Relaxed structures from a DFT study of gaseous GeF(NH2)3; name: triaminofluorogermane

They can include metastable forms and fragments. An ion may have rearranged or come apart. Learned potentials proposed many of the starting structures.

The neutral form of GeF(NH2)3 (1 F, 1 Ge, 6 H and 3 N atoms, singlet), relaxed in ωB97X-D3(BJ):
11
pbc="F F F"
Ge 0.001 0.22 -0.066
F 0.012 1.903 -0.577
N 1.217 -0.686 -1.058
H 2.067 -0.92 -0.566
H 1.432 -0.296 -1.964
N 0.441 0.159 1.691
H -0.335 -0.033 2.307
H 0.982 0.937 2.039
N -1.663 -0.443 -0.334
H -2.413 0.233 -0.352
H -1.74 -1.073 -1.119

The cation of GeF(NH2)3 (1 F, 1 Ge, 6 H and 3 N atoms, charge +1, doublet), relaxed in ωB97X-D3(BJ):
11
pbc="F F F"
Ge -0.213 0.425 -0.247
F 0.102 2.018 -0.769
N 1.237 -0.557 -0.815
H 2.142 -0.118 -0.953
H 1.29 -1.562 -0.685
N 0.384 0.364 1.493
H 0.268 -0.46 2.073
H 1.118 0.986 1.813
N -1.757 -0.398 -0.493
H -2.557 -0.059 0.025
H -2.015 -0.637 -1.442

The anion of GeF(NH2)3 (1 F, 1 Ge, 6 H and 3 N atoms, charge -1, doublet), relaxed in ωB97X-D3(BJ):
11
pbc="F F F"
Ge 0.182 0.441 -0.554
F -0.365 2.276 -0.679
N 0.851 -1.421 -0.617
H 1.866 -1.396 -0.68
H 0.532 -1.848 -1.483
N 0.997 0.769 1.119
H 0.888 -0.028 1.737
H 0.594 1.59 1.555
N -1.62 -0.119 -0.449
H -1.717 -0.906 0.182
H -2.207 0.642 -0.131
